Relaxed point defects in Ir3Si5 (P21/c)

Each is one defect in a periodic cell, named by the atoms that it adds and removes. Nearby atoms may have rearranged, and its site needn't be the most stable one. Unless it was free, the lattice is the bulk crystal's, which may come from another functional.

One interstitial Ne atom (Ir48NeSi80), loosely relaxed in r2SCAN:
129
Lattice="-5.1598 0 10.3474 -12.8536 0 0.0011 0 -14.2235 0" pbc="T T T"
Si -10.624 -0.948 0.044
Ir -7.966 -9.471 0.061
Ir -1.536 -9.438 0.06
Si -4.198 -0.888 0.065
Si -7.257 -4.888 0.67
Si -0.803 -4.864 0.672
Si -8.468 -7.281 0.756
Si -2.044 -7.247 0.765
Si -6.588 -12.097 0.937
Si -12.947 -12.013 0.994
Ir -10.614 -12.918 1.06
Ir -4.246 -12.823 1.135
Ir -10.602 -8.471 1.054
Ir -4.184 -8.427 1.059
Si -7.854 -1.618 1.093
Si -1.444 -1.615 1.099
Ir -12.027 -2.418 1.327
Ir -5.575 -2.372 1.355
Si -9.724 -10.708 1.537
Si -3.22 -10.642 1.469
Si -11.588 -6.326 1.68
Si -5.183 -6.292 1.679
Si -12.862 -8.658 1.755
Si -6.455 -8.669 1.769
Si -10.287 -4.009 1.969
Si -3.863 -3.993 1.964
Si -12.214 -0.218 2.047
Si -5.798 -0.187 2.099
Ir -8.061 -13.628 2.314
Ir -1.714 -13.64 2.339
Ir -7.994 -3.595 2.49
Ir -1.578 -3.602 2.493
Ir -7.444 -10.697 2.642
Ir -13.954 -10.58 2.675
Ir -13.747 -6.478 2.794
Ir -7.312 -6.496 2.799
Si -9.593 -7.279 3.001
Si -3.226 -7.257 3.012
Si -5.158 -11.105 3.162
Si -10.16 -13.371 3.417
Si -3.855 -13.426 3.448
Si -8.972 -1.558 3.368
Si -2.563 -1.579 3.362
Ne -12.284 -12.441 3.521
Si -12.219 -3.522 3.641
Si -5.8 -3.532 3.657
Ir -9.844 -9.452 3.782
Ir -3.473 -9.456 3.791
Si -7.546 -8.717 4.037
Si -14.117 -8.577 3.995
Ir -11.16 -5.696 3.989
Ir -4.761 -5.704 4.006
Ir -11.244 -1.321 4.068
Ir -4.824 -1.34 4.085
Si -8.822 -4.965 4.212
Si -2.421 -4.964 4.215
Si -12.082 -10.152 4.277
Si -13.421 -0.228 4.363
Si -6.95 -0.158 4.369
Si -14.709 -12.007 4.45
Si -8.127 -11.996 4.466
Si -4.813 -7.995 5.077
Si -11.103 -7.869 5.112
Ir -13.916 -2.391 5.085
Ir -7.474 -2.345 5.086
Ir -4.149 -11.89 5.225
Si -13.199 -6.216 5.221
Si -6.792 -6.221 5.244
Ir -10.398 -11.86 5.283
Si -11.022 -14.054 5.912
Si -4.628 -14.099 5.944
Si -3.409 -2.257 5.855
Si -9.83 -2.22 5.852
Si -15.592 -9.272 6.101
Si -9.143 -9.294 6.111
Ir -13.209 -12.939 6.226
Ir -6.737 -12.91 6.246
Ir -13.204 -8.551 6.231
Ir -6.833 -8.52 6.32
Si -10.439 -5.475 6.276
Si -4.019 -5.527 6.277
Ir -14.582 -4.793 6.532
Ir -8.16 -4.75 6.534
Si -12.193 -10.753 6.748
Si -5.794 -10.699 6.665
Si -14.173 -0.846 6.85
Si -15.48 -12.699 6.925
Si -7.737 -0.816 6.862
Si -8.997 -12.673 6.979
Si -12.875 -3.137 7.159
Si -6.439 -3.129 7.151
Si -14.808 -6.99 7.259
Si -8.395 -6.941 7.286
Ir -4.26 -7.754 7.507
Ir -10.692 -7.732 7.511
Ir -4.143 -3.551 7.672
Ir -10.572 -3.522 7.669
Ir -16.435 -10.655 7.804
Ir -9.998 -10.624 7.856
Ir -16.316 -0.65 7.95
Ir -9.887 -0.623 7.97
Si -12.174 -14.073 8.188
Si -5.752 -14.052 8.227
Si -14.194 -10.321 8.441
Si -7.711 -10.238 8.37
Si -11.558 -5.568 8.535
Si -5.123 -5.579 8.548
Si -12.844 -7.974 8.598
Si -6.408 -7.92 8.629
Si -14.799 -3.62 8.831
Si -8.377 -3.581 8.835
Ir -12.407 -11.885 8.96
Ir -5.969 -11.849 8.989
Si -16.56 -12.654 9.204
Si -10.122 -12.624 9.222
Ir -13.823 -5.825 9.239
Ir -13.738 -1.448 9.154
Ir -7.328 -1.407 9.174
Ir -7.4 -5.783 9.255
Si -11.402 -2.145 9.387
Si -4.993 -2.144 9.364
Si -15.956 -7.004 9.536
Si -9.538 -6.963 9.541
Si -17.191 -9.381 9.633
Si -10.77 -9.348 9.655
Si -13.764 -13.385 10.221
Si -7.332 -13.321 10.275
Ir -16.462 -4.813 10.252
Ir -10.063 -4.774 10.251

One interstitial Ne atom (Ir48NeSi80, charge +2), relaxed in r2SCAN:
129
Lattice="-5.1598 0 10.3474 -12.8536 0 0.0011 0 -14.2235 0" pbc="T T T"
Ir -7.932 -9.487 0.055
Ir -1.521 -9.454 0.061
Si -10.646 -0.924 0.073
Si -4.196 -0.889 0.087
Si -8.41 -7.31 0.746
Si -0.936 -4.891 0.729
Si -7.184 -4.821 0.73
Si -2.059 -7.276 0.774
Si -13.002 -12.09 0.936
Si -6.58 -12.088 0.93
Ir -10.664 -12.847 1.148
Ir -4.234 -12.819 1.147
Ir -4.182 -8.452 1.058
Ir -10.6 -8.433 1.06
Si -7.848 -1.6 1.116
Si -1.465 -1.6 1.13
Ne -9.577 -5.233 1.352
Ir -12.05 -2.397 1.381
Ir -5.564 -2.362 1.374
Si -9.636 -10.648 1.485
Si -3.195 -10.648 1.483
Si -11.723 -6.326 1.691
Si -5.165 -6.319 1.696
Si -12.877 -8.684 1.775
Si -6.44 -8.688 1.785
Si -3.893 -4.013 2.023
Si -12.243 -0.186 2.095
Si -5.801 -0.166 2.115
Ir -8.094 -13.596 2.35
Ir -1.665 -13.607 2.363
Ir -1.606 -3.595 2.536
Ir -13.847 -10.71 2.647
Ir -7.424 -10.709 2.647
Ir -7.911 -3.501 2.605
Si -10.322 -3.426 2.662
Ir -13.792 -6.511 2.841
Ir -7.303 -6.507 2.813
Si -9.622 -7.299 3.037
Si -3.205 -7.307 3.046
Si -11.561 -11.108 3.181
Si -5.132 -11.117 3.172
Si -2.55 -1.54 3.394
Si -8.871 -1.445 3.439
Si -10.26 -13.428 3.455
Si -3.818 -13.406 3.467
Si -5.767 -3.521 3.728
Ir -9.838 -9.488 3.793
Ir -3.418 -9.492 3.783
Si -12.393 -3.624 3.784
Si -13.992 -8.738 4.046
Si -7.555 -8.731 4.046
Ir -11.204 -5.718 4.028
Ir -4.759 -5.721 4.014
Ir -11.214 -1.408 4.06
Ir -4.812 -1.315 4.106
Si -8.802 -5.016 4.226
Si -2.438 -5.01 4.233
Si -13.355 -0.162 4.389
Si -6.907 -0.106 4.401
Si -14.59 -11.997 4.467
Si -8.17 -11.974 4.474
Si -11.224 -8.013 5.077
Si -4.792 -8.019 5.079
Ir -13.905 -2.336 5.115
Ir -7.439 -2.296 5.147
Ir -10.527 -11.915 5.23
Ir -4.09 -11.883 5.242
Si -13.236 -6.25 5.267
Si -6.778 -6.234 5.258
Si -11.036 -14.107 5.943
Si -9.78 -2.229 5.915
Si -3.385 -2.218 5.871
Si -4.605 -14.067 5.969
Si -15.595 -9.263 6.1
Si -9.161 -9.251 6.106
Ir -13.163 -12.917 6.241
Ir -6.738 -12.878 6.254
Ir -13.256 -8.534 6.317
Ir -6.824 -8.518 6.319
Si -10.444 -5.498 6.286
Si -4.027 -5.501 6.278
Ir -14.605 -4.747 6.537
Ir -8.156 -4.745 6.548
Si -12.2 -10.71 6.65
Si -5.766 -10.685 6.664
Si -14.167 -0.806 6.888
Si -7.721 -0.774 6.902
Si -15.437 -12.669 6.955
Si -9.018 -12.672 6.951
Si -12.88 -3.123 7.197
Si -6.45 -3.092 7.191
Si -8.405 -6.951 7.272
Si -14.823 -6.947 7.284
Ir -10.689 -7.737 7.518
Ir -4.263 -7.732 7.528
Ir -4.155 -3.508 7.649
Ir -10.571 -3.528 7.695
Ir -16.425 -10.635 7.822
Ir -10.003 -10.644 7.808
Ir -16.314 -0.625 7.994
Ir -9.883 -0.629 7.99
Si -12.174 -14.069 8.224
Si -5.743 -14.048 8.236
Si -14.131 -10.246 8.332
Si -7.708 -10.246 8.337
Si -11.543 -5.573 8.546
Si -5.186 -5.571 8.49
Si -12.836 -7.95 8.625
Si -6.421 -7.932 8.633
Si -14.815 -3.604 8.839
Si -8.379 -3.579 8.859
Ir -12.413 -11.877 8.957
Ir -5.979 -11.854 8.971
Si -16.548 -12.618 9.22
Si -10.127 -12.621 9.218
Ir -13.811 -5.792 9.226
Ir -13.757 -1.424 9.195
Ir -7.322 -1.408 9.199
Ir -7.435 -5.791 9.255
Si -4.986 -2.171 9.399
Si -11.407 -2.137 9.405
Si -10.751 -9.376 9.628
Si -17.179 -9.342 9.624
Si -9.549 -6.979 9.556
Si -16.002 -6.942 9.568
Ir -16.725 -4.774 10.205
Si -13.789 -13.348 10.253
Si -7.358 -13.327 10.261
Ir -10.056 -4.776 10.272

One interstitial Ne atom (Ir48NeSi80, charge -2), loosely relaxed in r2SCAN:
129
Lattice="-5.1598 0 10.3474 -12.8536 0 0.0011 0 -14.2235 0" pbc="T T T"
Ir -7.966 -9.466 0.037
Ir -1.531 -9.438 0.064
Si -10.634 -0.948 0.072
Si -4.211 -0.886 0.053
Si -8.469 -7.277 0.742
Si -7.261 -4.886 0.67
Si -0.822 -4.872 0.675
Si -2.045 -7.252 0.764
Si -6.58 -12.106 0.914
Si -12.937 -12.025 1.024
Ir -10.602 -8.456 1.042
Ir -4.187 -8.43 1.05
Ir -10.608 -12.911 1.073
Ir -4.238 -12.825 1.136
Si -7.857 -1.622 1.103
Si -1.443 -1.606 1.112
Ir -12.033 -2.409 1.348
Ir -5.576 -2.379 1.349
Si -9.723 -10.693 1.534
Si -3.206 -10.645 1.474
Si -6.459 -8.662 1.746
Si -11.597 -6.323 1.678
Si -5.178 -6.297 1.671
Si -12.853 -8.67 1.769
Si -10.301 -4.005 1.979
Si -3.865 -3.993 1.962
Si -12.203 -0.198 2.079
Si -5.775 -0.193 2.096
Ir -8.028 -13.638 2.301
Ir -1.693 -13.637 2.347
Ir -7.997 -3.592 2.494
Ir -1.585 -3.598 2.493
Ir -7.414 -10.695 2.611
Ir -13.947 -10.594 2.686
Ir -13.755 -6.471 2.789
Ir -7.307 -6.473 2.784
Si -3.226 -7.262 3.009
Si -9.588 -7.233 2.982
Si -5.135 -11.115 3.141
Si -10.097 -13.328 3.426
Si -8.967 -1.551 3.377
Si -2.546 -1.567 3.376
Si -3.837 -13.425 3.453
Ne -12.231 -12.411 3.621
Ir -9.847 -9.403 3.709
Si -12.215 -3.488 3.66
Si -5.802 -3.53 3.656
Ir -3.469 -9.458 3.789
Si -7.556 -8.703 4.009
Si -14.1 -8.58 3.994
Ir -11.169 -5.676 3.984
Ir -4.765 -5.706 3.999
Ir -11.22 -1.282 4.068
Ir -4.814 -1.344 4.088
Si -8.828 -4.952 4.217
Si -2.424 -4.962 4.215
Si -12.06 -10.121 4.298
Si -7.963 -12.018 4.439
Si -13.409 -0.217 4.421
Si -6.931 -0.173 4.376
Si -14.684 -12.032 4.484
Si -4.819 -8 5.069
Si -11.108 -7.863 5.087
Ir -13.931 -2.412 5.092
Ir -7.477 -2.348 5.094
Ir -4.144 -11.892 5.226
Ir -10.124 -11.758 5.219
Si -13.206 -6.218 5.222
Si -6.801 -6.23 5.233
Si -11.065 -13.876 5.86
Si -3.418 -2.265 5.87
Si -9.855 -2.151 5.872
Si -4.613 -14.111 5.962
Si -9.151 -9.355 6.049
Si -15.6 -9.28 6.101
Ir -13.237 -8.521 6.245
Ir -13.328 -13.035 6.316
Ir -6.696 -12.933 6.274
Ir -6.845 -8.531 6.303
Si -10.447 -5.472 6.27
Si -4.03 -5.532 6.274
Ir -14.592 -4.797 6.534
Ir -8.164 -4.758 6.534
Si -12.189 -10.855 6.62
Si -5.797 -10.705 6.669
Si -14.224 -0.9 6.888
Si -7.742 -0.821 6.877
Si -15.538 -12.721 6.987
Si -8.975 -12.691 6.991
Si -12.888 -3.138 7.161
Si -6.453 -3.134 7.159
Si -14.823 -6.989 7.262
Si -8.408 -6.958 7.27
Ir -10.7 -7.73 7.491
Ir -4.275 -7.749 7.498
Ir -4.166 -3.568 7.675
Ir -10.58 -3.516 7.665
Ir -16.457 -10.645 7.81
Ir -9.998 -10.623 7.847
Ir -16.368 -0.692 7.998
Ir -9.908 -0.605 7.965
Si -12.212 -14.091 8.185
Si -5.762 -14.068 8.259
Si -14.139 -10.309 8.321
Si -7.722 -10.244 8.376
Si -11.564 -5.57 8.526
Si -5.137 -5.594 8.543
Si -12.846 -7.972 8.589
Si -6.421 -7.932 8.618
Si -14.822 -3.63 8.835
Si -8.389 -3.589 8.833
Ir -12.411 -11.9 8.971
Ir -5.975 -11.853 9
Si -16.571 -12.649 9.226
Si -10.136 -12.612 9.215
Ir -13.828 -5.819 9.235
Ir -7.413 -5.794 9.249
Ir -13.764 -1.486 9.184
Ir -7.341 -1.423 9.188
Si -5.004 -2.164 9.387
Si -11.417 -2.14 9.383
Si -15.965 -6.997 9.53
Si -9.549 -6.974 9.527
Si -17.185 -9.375 9.637
Si -10.779 -9.361 9.635
Si -13.761 -13.395 10.22
Ir -10.068 -4.782 10.245
Si -7.33 -13.325 10.288
Ir -16.486 -4.809 10.255

One interstitial Ne atom (Ir48NeSi80, charge -1, atomic moments summing to 0.7 μB), loosely relaxed in r2SCAN:
129
Lattice="-5.1598 0 10.3474 -12.8536 0 0.0011 0 -14.2235 0" pbc="T T T"
Ir -7.967 -9.467 0.049
Ir -1.532 -9.44 0.063
Si -10.628 -0.947 0.057
Si -4.202 -0.888 0.061
Si -7.259 -4.887 0.67
Si -0.812 -4.868 0.672
Si -8.47 -7.279 0.75
Si -2.044 -7.251 0.764
Si -6.582 -12.101 0.929
Si -12.942 -12.018 1.008
Ir -10.602 -8.463 1.049
Ir -10.607 -12.915 1.065
Ir -4.241 -12.825 1.136
Ir -4.186 -8.43 1.056
Si -7.855 -1.619 1.095
Si -1.442 -1.611 1.104
Ir -12.03 -2.414 1.335
Ir -5.576 -2.377 1.351
Si -9.725 -10.7 1.538
Si -3.214 -10.644 1.472
Si -11.593 -6.325 1.677
Si -5.182 -6.295 1.675
Si -12.856 -8.665 1.767
Si -6.46 -8.668 1.76
Si -10.294 -4.007 1.973
Si -3.864 -3.994 1.963
Si -12.208 -0.208 2.061
Si -5.787 -0.19 2.097
Ir -8.045 -13.633 2.306
Ir -1.702 -13.638 2.339
Ir -7.995 -3.593 2.492
Ir -1.581 -3.599 2.493
Ir -7.433 -10.699 2.63
Ir -13.954 -10.59 2.679
Ir -13.752 -6.473 2.79
Ir -7.312 -6.484 2.792
Si -9.593 -7.26 2.994
Si -3.228 -7.259 3.01
Si -5.147 -11.11 3.153
Si -10.131 -13.359 3.418
Si -3.847 -13.427 3.449
Si -8.968 -1.555 3.37
Si -2.556 -1.573 3.367
Ne -12.246 -12.42 3.575
Si -12.218 -3.507 3.648
Si -5.801 -3.531 3.656
Ir -3.473 -9.455 3.79
Ir -9.853 -9.431 3.753
Si -7.555 -8.713 4.024
Si -14.109 -8.576 3.993
Ir -11.166 -5.686 3.985
Ir -4.765 -5.705 4.003
Ir -11.23 -1.307 4.066
Ir -4.82 -1.343 4.085
Si -8.826 -4.96 4.213
Si -2.425 -4.963 4.214
Si -12.085 -10.121 4.297
Si -13.411 -0.223 4.381
Si -6.941 -0.164 4.372
Si -14.698 -12.027 4.46
Si -8.055 -12.005 4.457
Si -4.819 -7.997 5.073
Si -11.109 -7.863 5.101
Ir -13.924 -2.397 5.087
Ir -7.475 -2.347 5.089
Ir -4.146 -11.893 5.225
Si -13.206 -6.214 5.22
Si -6.798 -6.227 5.238
Ir -10.265 -11.837 5.261
Si -11.034 -13.993 5.895
Si -3.412 -2.26 5.862
Si -9.84 -2.192 5.86
Si -4.619 -14.105 5.952
Si -15.601 -9.273 6.099
Si -9.151 -9.326 6.082
Ir -13.225 -8.533 6.245
Ir -13.26 -12.989 6.259
Ir -6.716 -12.921 6.259
Ir -6.841 -8.528 6.312
Si -10.444 -5.473 6.272
Si -4.027 -5.529 6.275
Ir -14.59 -4.792 6.532
Ir -8.163 -4.753 6.533
Si -12.192 -10.789 6.698
Si -5.794 -10.702 6.667
Si -14.196 -0.867 6.866
Si -7.736 -0.819 6.869
Si -15.502 -12.708 6.954
Si -8.98 -12.684 6.994
Si -12.882 -3.135 7.159
Si -6.446 -3.131 7.155
Si -14.818 -6.985 7.262
Si -8.402 -6.949 7.278
Ir -4.268 -7.751 7.502
Ir -10.697 -7.729 7.503
Ir -4.154 -3.559 7.672
Ir -10.576 -3.52 7.667
Ir -16.444 -10.651 7.806
Ir -9.999 -10.623 7.852
Ir -16.34 -0.67 7.973
Ir -9.894 -0.62 7.967
Si -12.19 -14.076 8.186
Si -5.754 -14.06 8.242
Si -14.158 -10.3 8.367
Si -7.716 -10.24 8.374
Si -11.562 -5.568 8.531
Si -5.13 -5.586 8.545
Si -12.845 -7.967 8.599
Si -6.414 -7.927 8.625
Si -14.81 -3.622 8.832
Si -8.382 -3.585 8.834
Ir -12.401 -11.887 8.971
Ir -5.971 -11.852 8.994
Si -16.562 -12.65 9.214
Si -10.126 -12.62 9.22
Ir -13.826 -5.82 9.238
Ir -13.75 -1.462 9.165
Ir -7.334 -1.415 9.18
Ir -7.406 -5.789 9.252
Si -4.997 -2.153 9.374
Si -11.409 -2.142 9.384
Si -15.961 -7.001 9.534
Si -9.543 -6.969 9.535
Si -17.185 -9.379 9.635
Si -10.776 -9.354 9.647
Si -13.761 -13.386 10.218
Ir -10.066 -4.778 10.248
Si -7.33 -13.323 10.28
Ir -16.473 -4.81 10.252

One interstitial Ne atom (Ir48NeSi80, charge +1, atomic moments summing to 0.7 μB), relaxed in r2SCAN:
129
Lattice="-5.1598 0 10.3474 -12.8536 0 0.0011 0 -14.2235 0" pbc="T T T"
Ir -7.935 -9.49 0.053
Ir -1.523 -9.452 0.058
Si -10.648 -0.917 0.076
Si -4.194 -0.892 0.087
Si -8.41 -7.314 0.745
Si -0.948 -4.88 0.712
Si -7.172 -4.821 0.719
Si -2.057 -7.273 0.775
Si -13.001 -12.089 0.937
Si -6.579 -12.089 0.929
Ir -10.664 -12.839 1.148
Ir -4.233 -12.821 1.146
Ir -4.181 -8.454 1.059
Ir -10.602 -8.423 1.057
Si -7.853 -1.603 1.116
Si -1.458 -1.6 1.134
Ne -9.567 -5.242 1.343
Ir -12.043 -2.377 1.393
Ir -5.569 -2.362 1.371
Si -9.636 -10.64 1.483
Si -3.193 -10.648 1.482
Si -11.724 -6.306 1.691
Si -5.161 -6.32 1.697
Si -12.876 -8.677 1.77
Si -6.44 -8.688 1.781
Si -3.891 -4.011 2.025
Si -12.244 -0.176 2.105
Si -5.803 -0.166 2.113
Ir -8.096 -13.596 2.35
Ir -1.669 -13.601 2.363
Ir -1.607 -3.596 2.536
Ir -13.847 -10.707 2.646
Ir -7.424 -10.709 2.645
Ir -7.912 -3.505 2.602
Si -10.326 -3.442 2.643
Ir -13.79 -6.51 2.844
Ir -7.3 -6.509 2.813
Si -9.624 -7.298 3.033
Si -3.204 -7.307 3.045
Si -11.558 -11.105 3.175
Si -5.131 -11.114 3.17
Si -8.874 -1.451 3.439
Si -2.55 -1.541 3.395
Si -10.26 -13.428 3.456
Si -3.821 -13.406 3.466
Si -5.768 -3.521 3.723
Ir -9.835 -9.488 3.793
Ir -3.414 -9.493 3.785
Si -12.39 -3.615 3.777
Si -13.989 -8.735 4.046
Si -7.554 -8.727 4.043
Ir -11.204 -5.716 4.032
Ir -4.759 -5.722 4.015
Ir -11.209 -1.401 4.072
Ir -4.814 -1.313 4.102
Si -8.805 -5.019 4.221
Si -2.435 -5.011 4.236
Si -13.356 -0.165 4.389
Si -6.911 -0.107 4.399
Si -14.591 -11.995 4.468
Si -8.172 -11.974 4.474
Si -11.221 -8.014 5.077
Si -4.791 -8.019 5.076
Ir -13.909 -2.337 5.119
Ir -7.437 -2.297 5.146
Ir -10.528 -11.913 5.23
Ir -4.091 -11.885 5.241
Si -13.234 -6.25 5.272
Si -6.78 -6.231 5.258
Si -11.035 -14.106 5.948
Si -9.781 -2.235 5.914
Si -3.395 -2.222 5.868
Si -4.607 -14.068 5.969
Si -15.594 -9.256 6.103
Si -9.16 -9.25 6.107
Ir -13.166 -12.919 6.241
Ir -6.741 -12.88 6.254
Ir -13.255 -8.535 6.32
Ir -6.824 -8.518 6.316
Si -10.447 -5.501 6.289
Si -4.028 -5.502 6.28
Ir -14.603 -4.753 6.541
Ir -8.163 -4.744 6.541
Si -12.202 -10.712 6.652
Si -5.767 -10.686 6.664
Si -14.17 -0.81 6.89
Si -7.719 -0.78 6.905
Si -15.439 -12.67 6.955
Si -9.019 -12.675 6.951
Si -12.887 -3.13 7.209
Si -6.445 -3.101 7.183
Si -8.406 -6.951 7.272
Si -14.825 -6.948 7.298
Ir -10.687 -7.744 7.514
Ir -4.266 -7.734 7.518
Ir -4.157 -3.513 7.646
Ir -10.569 -3.527 7.698
Ir -16.427 -10.634 7.821
Ir -10.004 -10.646 7.808
Ir -16.317 -0.624 7.995
Ir -9.882 -0.629 7.992
Si -12.177 -14.073 8.224
Si -5.742 -14.052 8.237
Si -14.132 -10.245 8.333
Si -7.708 -10.244 8.337
Si -5.188 -5.573 8.491
Si -12.829 -7.948 8.627
Si -6.421 -7.929 8.63
Si -11.531 -5.573 8.553
Si -14.835 -3.621 8.85
Si -8.374 -3.581 8.857
Ir -12.411 -11.881 8.957
Ir -5.979 -11.856 8.971
Si -16.549 -12.617 9.22
Si -10.127 -12.623 9.218
Ir -13.784 -5.798 9.228
Ir -13.762 -1.426 9.196
Ir -7.317 -1.412 9.203
Ir -7.442 -5.796 9.252
Si -4.98 -2.192 9.412
Si -11.411 -2.137 9.404
Si -10.75 -9.374 9.629
Si -17.177 -9.331 9.626
Si -9.548 -6.984 9.551
Si -15.997 -6.916 9.564
Ir -16.752 -4.768 10.214
Si -13.792 -13.348 10.253
Si -7.355 -13.331 10.262
Ir -10.039 -4.778 10.277
